Relaxed structures: amorphous SiO2/HfO2 with an oxide layer of 50% Eu and 50% Gd

Each slab has the added oxide between SiO2 below and HfO2 above. Learned potentials melted, quenched and relaxed it. DFT then relaxed only its middle, for up to 12 steps.

A slab (Eu4Gd4Hf24O108Si24), relaxed in r2SCAN:
164
Lattice="10.5 0 0 0 10.5 0 0 0 29" pbc="T T F"
O 4.816 9.271 5.108
O 5.303 1.534 5.234
O 2.946 6.941 5.331
O 7.318 10.379 5.319
O 1.127 8.597 5.422
O 5.71 4.229 5.535
Si 5.718 0.02 5.682
O 1.994 0.681 5.752
O 5.503 6.865 5.816
Si 4.252 7.87 5.824
O 0.053 6.23 5.898
O 7.854 5.862 6.034
Si 1.434 7.113 6.017
O 9.991 10.393 6.025
Si 5.011 2.874 6.117
O 3.381 3.003 6.082
O 0.699 2.908 6.192
Si 8.499 0.38 6.331
O 8.59 2.023 6.309
Si 6.28 5.552 6.323
Si 1.025 9.971 6.251
Si 2.096 2.129 6.508
Si 9.253 5.872 6.866
Si 9.8 2.844 7.039
O 5.594 0.103 7.305
O 3.852 8.416 7.291
O 9.397 4.352 7.405
O 1.685 7.072 7.637
O 5.571 2.79 7.661
O 1.512 9.627 7.781
O 8.112 10.235 7.775
O 6.005 5.307 7.924
O 2.183 1.842 8.112
O 9.069 6.907 8.13
Si 2.499 8.381 8.172
O 10.091 1.973 8.375
Si 6.66 10.375 8.487
Si 5.738 3.947 8.8
O 6.065 9.096 9.357
O 6.611 1.059 9.577
Si 8.565 7.133 9.629
O 7.185 3.967 9.725
O 6.988 6.758 9.703
O 2.707 8.379 9.749
O 4.566 3.874 9.849
Si 10.184 2.197 10.001
Eu 3.087 1.83 10.076
O 9.897 3.784 10.424
Si 5.969 7.828 10.366
O 8.784 8.567 10.355
O 9.19 5.989 10.601
O 8.846 1.62 10.717
O 1.034 1.786 10.703
Si 8.426 4.476 10.696
O 4.621 6.999 10.704
Si 7.339 1.219 11.022
Si 3.019 7.404 11.039
O 2.149 6.062 11.076
O 4.145 0.338 11.65
O 6.648 8.088 11.836
Si 8.073 8.914 11.826
O 6.296 2.119 11.897
Eu 5.532 4.503 11.879
O 7.516 10.406 11.905
O 3.867 2.829 12.064
O 7.83 4.477 12.173
Gd 0.515 5.31 12.226
O 2.866 8.22 12.392
Si 4.792 1.567 12.492
O 9.049 8.585 13.012
O 0.241 3.53 13.649
O 4.757 6.099 13.847
Gd 3.533 9.595 13.818
O 5.233 3.626 13.938
O 4.956 0.961 13.986
O 2.555 4.618 13.969
O 10.275 6.238 14.069
Si 4.136 4.729 14.428
Si 1.498 3.571 14.665
Hf 9.026 7.672 14.768
O 2.319 2.203 14.917
O 7.806 6.176 14.995
Gd 9.194 4.455 15.178
O 1.818 10.138 15.261
O 7.374 8.788 15.439
Gd 5.88 7.038 15.628
O 4.377 8.733 15.663
Eu 5.552 2.259 15.764
Si 2.308 0.99 15.996
O 4.194 4.402 16.013
O 7.414 3.465 16.126
O 0.878 4.09 16.066
O 3.81 0.852 16.607
O 9.524 8.191 16.646
O 1.376 1.207 17.304
O 6.24 0.329 17.437
Hf 7.788 9.313 17.361
Eu 0.603 9.49 17.439
Hf 4.447 9.501 17.524
O 9.192 0.22 17.61
O 9.344 5.429 17.56
O 6.008 5.65 17.639
O 6.018 8.223 17.576
O 9.495 3.024 17.791
O 2.533 5.867 17.829
Hf 7.653 4.091 18.035
Hf 4.131 4.575 18.01
O 2.627 8.899 17.956
O 5.56 3.026 18.119
Hf 0.728 4.081 18.144
O 2.718 3.229 18.378
O 7.962 7.966 18.973
O 0.585 7.879 19.09
Hf 2.247 1.439 19.214
Hf 6.114 1.368 19.217
Hf 9.431 1.493 19.172
Hf 9.503 6.685 19.162
Hf 6.084 6.952 19.225
Hf 2.543 7.246 19.229
O 7.699 2.648 19.427
O 4.406 8.109 19.381
O 4.187 0.514 19.476
O 0.694 0.15 19.624
O 0.646 2.647 19.574
O 7.68 0.155 19.701
O 0.585 5.361 19.683
O 4.351 5.54 19.733
O 7.693 5.463 19.679
O 2.461 1.38 21.303
O 5.957 1.376 21.305
O 9.461 1.375 21.309
O 2.463 6.63 21.311
O 5.958 6.626 21.314
O 9.458 6.625 21.314
O 2.455 4.103 21.506
O 5.957 4.102 21.505
O 9.461 4.099 21.505
O 5.959 9.349 21.504
O 9.458 9.35 21.5
O 2.457 9.354 21.509
Hf 0.708 5.214 21.798
Hf 4.207 5.216 21.799
Hf 7.71 5.215 21.796
Hf 0.707 10.466 21.79
Hf 4.21 10.464 21.791
Hf 7.708 10.465 21.79
Hf 2.458 2.627 22.891
Hf 5.956 2.628 22.889
Hf 9.459 2.629 22.892
Hf 2.458 7.88 22.895
Hf 5.959 7.878 22.895
Hf 9.459 7.882 22.893
O 0.716 1.333 23.264
O 4.21 1.333 23.263
O 7.701 1.337 23.261
O 0.706 3.774 23.324
O 4.204 3.774 23.319
O 7.71 3.776 23.316
O 0.714 6.586 23.267
O 4.208 6.583 23.273
O 7.71 6.585 23.269
O 0.704 9.027 23.318
O 4.21 9.023 23.317
O 7.709 9.027 23.317

A slab (Eu4Gd4Hf24O108Si24), relaxed in r2SCAN:
164
Lattice="10.5 0 0 0 10.5 0 0 0 29" pbc="T T F"
O 3.835 1.949 5.261
O 5.42 7.312 5.26
O 4.566 9.791 5.343
O 7.179 9.641 5.421
O 4.214 4.76 5.508
O 2.009 0.063 5.695
O 2.869 7.014 5.799
O 0.617 8.298 5.752
Si 5.799 8.831 5.826
O 9.753 10.49 5.753
Si 3.579 0.453 5.904
O 0.619 5.64 5.887
Si 4.319 6.324 6.003
O 7.817 1.751 6.11
Si 3.627 3.347 6.107
Si 8.202 0.136 6.233
Si 0.658 9.84 6.249
O 2.006 3.444 6.285
Si 1.352 7.005 6.347
O 9.778 3.491 6.395
Si 0.667 4.243 6.717
Si 8.435 2.931 7.095
O 5.976 8.555 7.419
O 3.978 0.544 7.482
O 4.425 3.103 7.503
O 7.401 4.099 7.618
O 4.625 6.351 7.606
O 8.092 10.269 7.828
O 0.725 9.852 7.858
O 1.272 7.04 7.981
Si 4.677 1.736 8.341
O 0.771 4.534 8.316
Si 5.634 7.336 8.432
O 8.822 2.155 8.462
O 6.238 1.427 8.665
Si 7.788 0.97 8.876
Si 7.895 5.142 8.874
O 9.348 5.945 8.912
O 6.863 6.361 8.882
Si 0.501 5.968 8.956
Si 1.111 9.896 9.406
O 2.325 8.83 9.47
O 4.038 1.909 9.803
O 4.857 7.882 9.778
O 1.721 0.763 10.064
O 7.737 4.274 10.219
O 1.312 6.038 10.325
O 10.287 9.599 10.256
O 7.954 0.421 10.394
Si 3.545 8.573 10.479
Si 3.122 1.025 10.812
O 3.992 10.079 10.947
Si 9.197 10.231 11.309
O 2.866 7.708 11.678
Si 7.267 4.387 11.771
O 5.868 5.264 11.788
Si 1.995 6.31 11.771
O 9.83 1.022 12.067
O 3.361 1.638 12.248
O 10.168 3.753 12.222
O 8.641 9.019 12.161
O 3.155 5.277 12.26
Gd 5.614 1.013 12.351
O 7.018 2.941 12.416
O 8.356 5.488 12.504
O 0.625 6.277 12.682
Eu 6.987 7.736 12.893
Si 10.082 2.288 13.044
Si 4.663 5.198 12.956
Si 9.929 5.15 13.035
O 5.996 9.591 13.169
O 0.992 2.29 13.825
O 4.76 3.892 13.842
O 5.095 6.507 13.822
O 9.007 2.522 14.224
O 5.189 1.331 14.437
Gd 3.138 2.428 14.485
O 9.967 5.254 14.645
Gd 6.877 2.785 14.965
O 7.33 7.764 15.109
O 10.305 9.796 15.094
Eu 10.003 7.596 15.479
Gd 5.879 9.914 15.456
O 2.193 0.768 15.722
Eu 0.154 3.369 15.724
O 6.925 4.858 15.667
O 2.294 4.095 15.75
Hf 5.763 6.461 15.816
O 7.432 0.885 15.935
O 1.703 8.436 15.922
Si 1.153 10.02 15.931
O 4.571 8.118 15.96
O 4.196 5.938 17.194
Hf 3.123 7.836 17.312
O 9.171 2.741 17.399
O 9.343 6.803 17.406
O 3.841 2.683 17.544
O 6.553 2.749 17.613
O 1.636 6.301 17.632
O 0.976 10.292 17.559
O 1.281 2.808 17.731
O 6.617 6.611 17.707
O 6.454 9.693 17.733
O 3.663 9.857 17.681
Hf 2.686 4.465 17.769
Eu 7.875 4.637 17.788
O 8.98 9.761 17.751
Hf 7.869 1.071 17.892
Hf 2.635 1.094 18.041
Hf 7.916 8.171 18.257
O 4.135 7.877 19.109
Hf 5.245 2.765 19.154
Hf 10.457 2.878 19.238
O 9.544 4.707 19.22
Hf 5.253 6.199 19.242
Hf 0.233 6.435 19.162
Hf 5.113 9.774 19.22
O 4.123 4.533 19.291
Hf 10.439 9.848 19.259
O 9.362 1.154 19.385
O 4.101 1.071 19.474
O 6.617 1.054 19.595
O 1.478 4.609 19.603
O 6.615 4.603 19.64
O 9.338 8.053 19.626
O 1.348 8.193 19.568
O 1.404 1.081 19.683
O 6.571 8.107 19.754
O 0.237 2.842 21.305
O 5.482 2.858 21.303
O 0.241 6.345 21.306
O 5.486 6.348 21.303
O 5.484 9.845 21.296
O 0.234 9.851 21.299
O 2.761 2.852 21.503
O 8.011 2.852 21.498
O 2.764 6.349 21.499
O 8.016 6.346 21.493
O 8.008 9.847 21.502
O 2.761 9.851 21.491
Hf 1.646 1.099 21.785
Hf 6.898 1.1 21.785
Hf 1.648 4.6 21.791
Hf 6.895 4.6 21.788
Hf 1.648 8.1 21.783
Hf 6.897 8.095 21.784
Hf 9.482 2.847 22.887
Hf 4.232 2.851 22.889
Hf 9.481 6.346 22.886
Hf 4.233 6.35 22.889
Hf 4.232 9.849 22.879
Hf 9.484 9.847 22.884
O 0.275 1.095 23.259
O 3.085 1.098 23.31
O 5.524 1.101 23.252
O 8.335 1.1 23.312
O 0.275 4.595 23.26
O 3.084 4.603 23.32
O 5.526 4.603 23.263
O 8.334 4.6 23.314
O 0.275 8.102 23.253
O 3.085 8.104 23.31
O 5.526 8.1 23.256
O 8.335 8.093 23.312

A slab (Eu4Gd4Hf24O108Si24), relaxed in r2SCAN:
164
Lattice="10.5 0 0 0 10.5 0 0 0 29" pbc="T T F"
O 3.696 0.195 5.243
O 1.957 2.213 5.281
O 0.95 10.071 5.33
O 6.264 9.827 5.443
O 7.103 7.134 5.617
O 8.821 9.131 5.626
Si 2.177 0.62 5.703
O 6.562 4.452 5.711
O 9.173 5.46 5.707
O 1.336 4.87 5.797
O 0.394 7.495 5.958
Si 5.102 0.3 6.099
Si 2.313 3.588 6.147
O 3.919 3.954 6.056
Si 7.304 8.705 6.071
Si 10.387 9.056 6.114
O 5.554 1.892 6.219
Si 7.601 5.665 6.154
Si 0.138 5.901 6.308
Si 5.445 3.518 6.513
O 2.238 0.575 7.312
O 4.855 10.169 7.584
O 2.057 3.175 7.695
O 6.982 8.707 7.685
O 10.259 9.547 7.657
O 7.612 5.646 7.776
O 0.058 5.784 7.922
O 5.776 3.847 8.103
Si 1.889 1.726 8.379
Si 5.565 8.991 8.449
O 4.657 7.613 8.489
O 0.335 1.472 8.775
O 1.999 7.234 8.848
Si 6.919 4.729 8.907
Si 10.296 10.442 8.985
Si 0.876 6.1 9.318
O 7.948 3.585 9.477
Si 3.35 7.801 9.52
O 2.923 1.548 9.651
O 8.908 0.222 9.799
O 3.324 9.417 9.839
O 6.068 9.578 9.841
O 1.552 4.835 9.979
O 0.664 9.577 10.043
O 6.191 5.46 10.135
O 0.01 6.754 10.605
Si 3.287 0.312 10.661
O 3.45 7.138 10.995
Si 8.286 3.596 11.067
Si 8.843 0.773 11.323
O 8.786 5.082 11.353
Si 6.142 10.052 11.357
O 4.708 0.483 11.489
O 9.248 2.352 11.486
Si 0.883 9.736 11.631
O 7.251 0.779 11.686
Si 5.845 4.928 11.651
O 2.073 0.356 11.763
O 4.489 4.104 11.816
O 6.87 3.561 11.893
Eu 2.294 4.365 11.981
Si 9.887 6.1 11.983
O 9.951 10.372 12.225
O 1.441 8.402 12.342
O 6.591 8.885 12.302
Si 2.945 7.623 12.505
O 6.113 6.045 12.708
O 0.294 5.065 12.925
O 2.786 6.186 13.217
O 9.271 6.971 13.221
O 3.928 8.609 13.249
Eu 5.305 2.449 13.351
O 2.854 3.284 13.908
Gd 6.673 7.597 14.024
O 3.877 1.002 14.456
O 5.564 4.33 14.712
Hf 9.979 5.551 14.829
O 6.142 9.757 14.911
O 6.615 1.901 15.021
Si 2.858 2.113 15.017
Gd 3.578 5.328 15.152
Eu 3.822 9.365 15.302
O 8.927 3.924 15.357
O 1.282 5.712 15.532
O 8.178 6.469 15.522
O 1.677 8.777 15.497
Gd 0 10.059 15.479
O 1.459 1.444 15.563
O 4.959 7.182 15.63
Si 6.841 0.452 15.686
O 8.441 0.282 15.833
Hf 7.115 4.582 15.851
O 3.502 2.845 16.363
Eu 1.474 7.273 17.185
O 9.955 8.516 17.18
O 6.365 0.619 17.325
O 6.659 3.248 17.356
O 3.53 5.744 17.405
O 0.019 0.517 17.5
O 3.388 0.519 17.521
O 6.728 5.808 17.517
O 9.981 5.876 17.453
O 3.49 8.416 17.477
O 6.779 8.419 17.48
Gd 8.729 1.988 17.571
Hf 1.657 1.766 17.724
Hf 5.099 7.233 17.737
Hf 8.463 7.234 17.747
O 0.245 3.165 17.909
Hf 4.851 2.061 17.952
O 2.889 2.897 18.785
Hf 10.164 4.718 19.043
Hf 6.774 9.815 19.042
Hf 6.826 4.543 19.118
Hf 3.393 4.749 19.125
O 1.472 8.679 19.096
Hf 3.272 9.707 19.081
Hf 10.249 9.739 19.065
O 8.525 3.517 19.178
O 5.12 3.497 19.305
O 5.076 8.698 19.331
O 8.516 8.652 19.291
O 8.502 0.677 19.403
O 1.532 5.643 19.436
O 1.55 0.7 19.518
O 5.049 0.759 19.526
O 5.061 6.017 19.523
O 8.476 6.03 19.514
O 3.284 4.811 21.176
O 6.786 4.81 21.173
O 10.282 4.809 21.175
O 3.277 10.06 21.176
O 6.781 10.06 21.176
O 10.28 10.059 21.177
O 3.285 2.087 21.376
O 6.787 2.088 21.373
O 10.285 2.088 21.374
O 3.284 7.339 21.37
O 6.783 7.338 21.368
O 10.284 7.337 21.37
Hf 1.533 0.976 21.662
Hf 5.037 0.977 21.661
Hf 8.534 0.975 21.662
Hf 1.534 6.226 21.658
Hf 5.033 6.226 21.656
Hf 8.534 6.226 21.655
Hf 3.285 3.561 22.763
Hf 6.787 3.565 22.761
Hf 10.284 3.561 22.762
Hf 3.283 8.813 22.761
Hf 6.782 8.81 22.76
Hf 10.282 8.812 22.761
O 1.535 4.857 23.131
O 5.037 4.858 23.13
O 8.534 4.861 23.133
O 1.531 10.107 23.135
O 5.031 10.108 23.132
O 8.532 10.108 23.137
O 1.534 2.415 23.19
O 5.038 2.418 23.187
O 8.535 2.418 23.187
O 1.533 7.666 23.183
O 5.034 7.666 23.184
O 8.531 7.667 23.18

A slab (Eu4Gd4Hf24O108Si24), relaxed in r2SCAN:
164
Lattice="10.5 0 0 0 10.5 0 0 0 29" pbc="T T F"
O 8.274 3.358 5.145
O 6.327 1.685 5.226
O 5.627 4.313 5.46
O 10.084 5.055 5.554
O 4.597 10.316 5.586
O 1.891 0.118 5.685
Si 6.782 3.162 5.717
O 0.167 2.249 5.859
Si 9.652 3.538 6.001
O 1.067 7.062 6.007
O 9.02 7.674 6.026
O 9.786 10.264 5.986
O 7.184 9.766 6.089
Si 5.993 0.391 6.154
O 3.271 8.268 6.226
O 3.303 5.57 6.301
Si 3.222 9.884 6.307
Si 0.534 0.724 6.389
Si 10.114 6.482 6.364
Si 8.67 9.215 6.517
Si 4.653 4.762 6.726
Si 2.508 6.942 6.718
O 6.888 3.154 7.345
O 4.352 3.371 7.563
O 9.363 3.619 7.584
O 5.704 0.952 7.678
O 5.41 5.811 7.692
O 3.261 10.345 7.859
O 0.81 0.624 8.018
O 9.987 6.098 7.956
O 8.748 9.251 8.138
Si 5.638 2.513 8.151
O 2.224 7.022 8.311
Si 9.175 4.836 8.623
O 6.569 7.898 8.636
Si 2.168 0.381 8.908
O 7.698 5.417 8.887
Si 6.348 6.304 8.892
Si 7.58 8.999 9.285
O 2.71 1.852 9.45
O 5.254 2.634 9.719
O 3.102 4.602 9.654
Si 2.522 6.172 9.736
O 6.836 10.296 9.842
O 9.749 4.351 10.024
Si 3.592 3.057 10.109
O 1.979 9.953 10.197
O 5.775 6.059 10.37
O 1.118 6.145 10.596
O 8.186 8.243 10.636
O 3.475 7.044 10.723
Si 0.257 4.854 11.163
O 10.145 9.673 11.237
Si 4.898 6.813 11.509
Gd 5.974 0.63 11.627
Si 1.14 10.07 11.575
O 3.832 2.834 11.678
O 1.203 3.671 11.653
Si 8.764 9.098 11.869
O 5.512 8.118 12.217
O 1.286 0.963 12.386
O 10.028 5.373 12.524
O 7.9 10.35 12.466
O 1.847 9.072 12.704
O 6.506 2.495 12.805
O 4.806 5.728 12.756
O 9.181 8.309 13.247
O 4.556 0.294 13.439
Gd 4.648 3.692 13.425
Eu 0.617 7.149 13.356
Hf 2.672 0.266 13.723
Eu 0.514 3.38 13.666
O 9.02 2.435 13.998
O 2.671 2.286 14.23
Si 7.42 2.616 14.154
Eu 5.948 7.221 14.357
O 1.316 5.411 14.571
Gd 8.636 10.271 14.606
O 6.829 3.993 14.846
O 6.81 9.134 14.997
O 7.039 1.337 15.121
O 3.999 7.123 15.315
O 0.345 10.256 15.315
O 2.917 9.936 15.546
O 3.476 4.254 15.572
O 1.177 7.796 15.699
Eu 5.368 0.06 15.823
Si 2.75 2.799 15.793
Hf 2.568 6.07 15.985
Si 1.462 9.375 16.072
O 1.192 2.653 16.255
O 6.906 6.619 16.429
O 3.883 1.932 16.568
Gd 7.243 4.492 16.973
O 6.372 2.558 17.699
O 1.513 9.348 17.728
O 6.268 9.63 17.662
O 9.291 6.364 17.846
O 1.939 6.47 17.886
O 9.374 3.659 18.011
Hf 7.404 7.654 18.002
O 9.133 8.913 17.979
O 2.352 3.924 18.104
O 5.142 4.729 18.073
Hf 0.694 2.646 18.287
Hf 0.307 7.569 18.308
Hf 4.187 2.854 18.418
O 2.539 1.526 18.88
O 5.618 7.616 18.995
O 0.109 0.902 19.155
Si 6.76 2.098 19.199
O 7.419 5.904 19.291
O 7.733 0.863 19.356
O 5.267 1.371 19.48
Hf 9.252 5.002 19.519
Hf 5.661 9.683 19.527
Hf 2.002 10.278 19.549
Hf 9.16 10.082 19.619
Hf 2.176 5.247 19.666
Hf 5.351 5.738 19.764
O 0.332 6.259 19.868
O 0.472 3.7 20.049
O 0.399 8.904 20.042
O 3.731 9.369 19.959
O 7.294 3.37 20.071
O 3.59 6.473 20.128
O 7.485 8.858 20.119
O 3.877 3.838 20.165
O 2.109 4.867 21.736
O 5.61 4.872 21.738
O 9.101 4.872 21.738
O 2.108 10.116 21.732
O 5.61 10.12 21.733
O 9.1 10.121 21.733
O 2.112 2.341 21.927
O 5.613 2.343 21.933
O 9.111 2.345 21.931
O 2.111 7.59 21.929
O 5.611 7.593 21.933
O 9.11 7.593 21.931
Hf 0.362 3.456 22.219
Hf 3.862 3.457 22.218
Hf 7.361 3.461 22.222
Hf 0.362 8.705 22.215
Hf 3.863 8.706 22.216
Hf 7.361 8.71 22.219
Hf 2.112 0.869 23.314
Hf 5.612 0.87 23.318
Hf 9.11 0.871 23.317
Hf 2.111 6.12 23.319
Hf 5.612 6.121 23.323
Hf 9.11 6.122 23.322
O 0.363 2.016 23.744
O 3.861 2.016 23.745
O 7.362 2.018 23.745
O 0.36 4.826 23.69
O 3.861 4.825 23.692
O 7.359 4.828 23.7
O 0.362 7.268 23.745
O 3.861 7.268 23.746
O 7.363 7.269 23.747
O 0.359 10.075 23.684
O 3.861 10.075 23.687
O 7.359 10.077 23.695

A slab (Eu4Gd4Hf24O108Si24), relaxed in r2SCAN:
164
Lattice="10.5 0 0 0 10.5 0 0 0 30" pbc="T T F"
O 10.432 10.447 5.378
O 2.629 0.649 5.479
O 0.204 5.222 5.476
O 7.85 9.579 5.501
O 2.8 4.302 5.595
O 0.784 2.546 5.656
O 5.471 4.987 5.707
O 8.093 5.905 5.667
O 9.876 7.841 5.829
O 6.049 7.687 5.86
O 5.212 10.276 5.875
Si 1.084 0.961 5.959
Si 1.238 4.073 6.057
Si 9.383 9.387 6.071
O 4.524 2.376 6.191
Si 6.55 6.152 6.174
Si 9.622 6.257 6.176
Si 4.026 0.804 6.347
Si 4.257 4.004 6.291
Si 6.425 9.243 6.259
O 1.032 0.646 7.547
O 1.184 4.244 7.669
O 9.28 9.691 7.676
O 4.113 4.438 7.848
O 6.723 6.075 7.768
O 9.85 6.064 7.795
O 3.598 0.367 7.881
O 6.734 9.429 7.861
Si 8.024 10.09 8.625
Si 2.177 0.593 8.669
O 7.815 1.216 8.715
Si 0.467 5.274 8.689
O 5.628 2.714 8.994
O 4.393 6.894 8.988
O 2.221 2.197 9.081
O 1.649 6.383 9.08
Si 5.924 6.37 9.164
Si 4.618 3.931 9.286
Si 6.644 1.714 9.743
Si 2.986 6.93 9.875
O 0.526 4.257 9.981
O 5.64 4.987 10.014
O 6.966 7.253 9.978
O 2.83 8.511 10.029
O 1.63 0.04 10.07
O 8.175 9.527 10.134
O 5.645 0.5 10.171
Si 1.817 3.221 10.251
O 3.39 3.884 10.377
Si 7.443 8.359 11.025
O 7.334 2.272 11.101
Si 2.309 9.54 11.15
O 3.124 6.38 11.382
Si 5.268 10.367 11.598
O 1.48 2.542 11.659
O 6.095 8.985 11.745
O 3.687 10.176 11.826
O 8.45 7.905 12.199
O 1.27 8.996 12.246
Eu 4.535 4.998 12.568
O 6.166 6.301 12.567
Si 7.241 1.907 12.695
O 5.888 0.871 12.764
O 1.368 4.819 12.998
Si 1.568 3.248 13.153
Gd 1.621 6.931 13.283
O 8.468 1.206 13.436
O 6.792 3.296 13.428
O 3.218 2.95 13.511
Eu 9.718 9.527 13.652
Hf 7.217 7.286 13.839
O 3.514 6.166 14.134
O 0.598 2.538 14.184
O 7.625 9.204 14.378
O 10.445 7.534 14.653
Si 3.601 2.246 14.972
Si 6.386 3.536 15.04
O 5.494 7.851 14.984
O 2.881 8.43 15.044
Eu 5.671 10.238 14.987
O 3.384 0.646 15.08
O 5.239 2.349 15.169
O 5.77 4.978 15.202
Si 3.969 7.258 15.218
O 8.112 6.322 15.277
O 0.097 10.425 15.468
Gd 9.622 1.897 15.572
O 2.785 3.13 16.01
O 7.637 3.159 16.016
Gd 1.978 9.912 16.427
Hf 9.754 6.798 16.49
O 4.033 6.7 16.732
O 6.012 0.251 16.942
Gd 6.449 6.523 16.926
O 0.152 2.398 17.432
O 8.405 7.864 17.354
O 0.881 7.735 17.483
O 9.135 5.176 17.631
Hf 1.984 3.124 17.786
O 2.599 1.141 17.969
O 1.145 5.027 17.969
O 8.279 1.477 18.134
Hf 7.91 3.541 18.131
Hf 2.783 6.276 18.291
O 3.561 4.384 18.355
O 6.494 4.959 18.391
O 6.168 8.314 18.404
Hf 6.476 0.739 18.725
O 2.924 8.408 18.716
O 6.201 2.667 19.087
O 9.817 9.576 19.177
Hf 8.118 8.276 19.318
Eu 10.12 1.352 19.503
Hf 0.868 8.386 19.48
Hf 10.361 5.147 19.555
O 4.347 6.383 19.622
O 9.727 7.013 19.635
O 4.712 10.457 19.594
O 9.176 3.523 19.703
Hf 4.718 8.358 19.684
Hf 5.037 4.358 19.761
Hf 3.186 1.171 19.876
O 1.498 2.732 19.91
O 1.617 6.474 20.054
O 7.38 10.059 20.158
O 1.693 10.211 20.216
O 3.953 2.866 20.472
O 7.223 6.924 20.451
O 5.391 8.527 21.587
O 0.308 4.875 21.679
O 5.527 4.97 21.713
O 0.292 1.252 21.834
O 0.366 8.303 21.799
O 5.632 1.365 21.925
O 2.898 4.869 21.927
O 2.82 8.33 21.868
O 2.837 1.212 22.013
Hf 1.997 3.076 22.154
O 8.092 4.569 22.217
Hf 1.791 6.531 22.173
Hf 1.709 10.027 22.237
Hf 6.824 10.025 22.16
Hf 7.033 6.395 22.344
O 8.068 8.421 22.388
O 8.143 0.937 22.813
Hf 6.944 2.874 23.303
Hf 4.307 8.303 23.282
Hf 9.671 4.755 23.401
Hf 4.427 5.004 23.436
Hf 9.729 8.096 23.439
Hf 4.359 1.117 23.534
Hf 9.904 1.417 23.534
O 3.583 3.081 23.605
O 0.668 3.08 23.68
O 0.477 6.507 23.742
O 5.656 6.833 23.718
O 5.602 9.84 23.73
O 3.164 6.621 23.771
O 3.053 9.964 23.843
O 8.537 6.447 23.861
O 0.076 9.991 23.887
O 8.755 3.027 24.242
O 6.115 4.36 24.222
O 5.885 1.807 24.542

A slab (Eu4Gd4Hf24O108Si24), relaxed in r2SCAN:
164
Lattice="10.5 0 0 0 10.5 0 0 0 29" pbc="T T F"
O 8.019 7.15 5.207
O 6.321 9.27 5.312
O 5.318 6.712 5.459
O 4.869 4.063 5.6
O 8.17 0.663 5.662
O 5.598 1.404 5.834
Si 6.573 7.713 5.785
O 0.346 6.641 5.854
O 3.066 2.214 6.012
Si 6.651 0.181 6.099
O 2.818 5.676 6.105
Si 4.449 5.534 6.199
Si 9.285 6.987 6.245
O 0.367 1.914 6.25
Si 4.62 2.615 6.332
O 8.524 3.012 6.431
Si 9.27 1.555 6.527
O 1.88 10.378 6.577
Si 1.857 1.486 6.809
Si 1.638 6.504 6.856
O 9.398 8.479 6.898
O 8.886 5.684 7.128
O 2.342 7.92 7.176
O 6.735 7.722 7.405
Si 8.494 4.187 7.544
O 6.513 10.289 7.697
O 4.791 5.529 7.795
Si 1.972 9.331 7.811
O 9.37 0.597 7.851
O 4.869 2.918 7.933
O 7.057 4.287 8.244
Si 9.541 9.507 8.154
O 1.124 5.967 8.322
O 2.27 1.735 8.397
Si 6.81 8.898 8.515
O 9.59 3.572 8.572
Si 5.484 4.293 8.589
O 0.569 9.319 8.647
O 3.149 9.835 8.803
O 8.322 9.031 9.155
O 5.627 8.983 9.622
Si 0.977 5.93 9.893
Si 2.652 1.584 9.978
Si 4.276 9.846 9.991
O 4.263 0.973 10.219
Si 9.55 3.674 10.228
O 5.325 4.392 10.151
O 10.397 7.091 10.317
O 0.379 4.58 10.52
O 1.689 0.549 10.725
O 2.761 2.975 10.744
O 2.357 6.313 10.708
O 8.248 4.512 10.882
O 9.58 2.301 10.992
O 3.93 9.17 11.437
Eu 10.378 0.49 11.819
Eu 4.6 3.261 11.771
Si 10.074 7.246 11.881
Si 7.746 5.239 12.227
O 8.511 6.743 12.187
O 8.045 10.442 12.221
Si 2.276 6.267 12.318
O 10.06 8.733 12.439
O 6.189 5.402 12.691
O 0.715 6.422 12.743
O 5.949 1.731 12.883
O 2.95 4.893 12.873
Si 4.096 8.758 12.973
O 3.216 7.337 13.129
Si 7.291 0.926 13.227
O 5.55 8.066 13.39
O 8.468 4.566 13.556
Gd 8.131 8.591 13.636
O 0.554 1.208 13.835
O 3.51 9.851 14.012
O 8.386 1.791 14.097
O 3.911 3.087 14.222
Si 2.773 4.203 14.399
Hf 5.062 6.313 14.356
O 6.782 10.322 14.411
Hf 10.071 2.777 14.704
O 1.256 3.856 14.7
Eu 4.764 1.126 14.899
Si 8.178 5.2 15.085
O 8.699 6.752 15.088
O 3.338 5.455 15.33
O 9.676 9.319 15.277
Gd 1.367 10.243 15.336
O 6.568 5.47 15.421
O 9.008 4.109 15.913
O 4.752 7.486 15.959
Eu 8.223 0.355 16.082
O 2.9 1.203 16.173
O 1.636 8.131 16.305
O 10.155 1.636 16.368
O 6.321 1.641 16.461
Gd 9.925 7.543 16.818
Hf 2.97 6.852 17.026
O 7.953 8.883 17.366
Gd 6.459 7.031 17.465
O 1.412 5.781 17.746
O 1.232 0.113 17.921
O 8.366 6.057 17.862
O 4.713 0.143 18.011
O 4.581 5.856 17.998
Hf 2.986 1.337 18.109
O 8.273 0.877 18.304
Hf 6.212 1.694 18.386
Hf 10.267 1.676 18.402
O 1.579 2.715 18.647
O 4.384 2.722 18.661
O 6.781 3.493 18.949
O 3.008 8.287 18.854
O 9.723 3.441 19.018
O 10.017 8.492 19
Hf 1.133 4.62 19.339
O 6.361 8.388 19.3
Hf 8.164 9.53 19.283
Hf 4.859 4.562 19.437
Hf 8.292 4.833 19.385
Hf 1.244 9.348 19.477
Hf 4.665 9.378 19.526
O 2.946 0.22 19.949
O 6.425 0.337 19.96
O 10.137 0.354 19.963
O 2.973 5.222 19.991
O 6.479 5.716 19.98
O 10.069 5.712 20.02
O 1.246 4.371 21.581
O 4.742 4.373 21.583
O 8.251 4.375 21.583
O 1.242 9.622 21.576
O 4.752 9.623 21.577
O 8.246 9.625 21.576
O 1.25 1.65 21.764
O 4.745 1.651 21.769
O 8.247 1.65 21.769
O 1.247 6.897 21.773
O 4.747 6.899 21.771
O 8.245 6.899 21.772
Hf 2.996 0.533 22.055
Hf 6.496 0.534 22.057
Hf 9.998 0.531 22.056
Hf 2.996 5.78 22.066
Hf 6.495 5.783 22.063
Hf 9.996 5.78 22.066
Hf 1.249 3.115 23.162
Hf 4.745 3.116 23.164
Hf 8.249 3.116 23.162
Hf 1.246 8.366 23.16
Hf 4.747 8.367 23.16
Hf 8.246 8.37 23.161
O 2.992 4.406 23.54
O 6.497 4.409 23.534
O 10.001 4.409 23.54
O 2.994 9.657 23.523
O 6.498 9.662 23.532
O 9.995 9.66 23.531
O 2.996 1.963 23.589
O 6.496 1.969 23.585
O 10 1.966 23.582
O 2.999 7.217 23.592
O 6.495 7.22 23.589
O 9.995 7.219 23.589
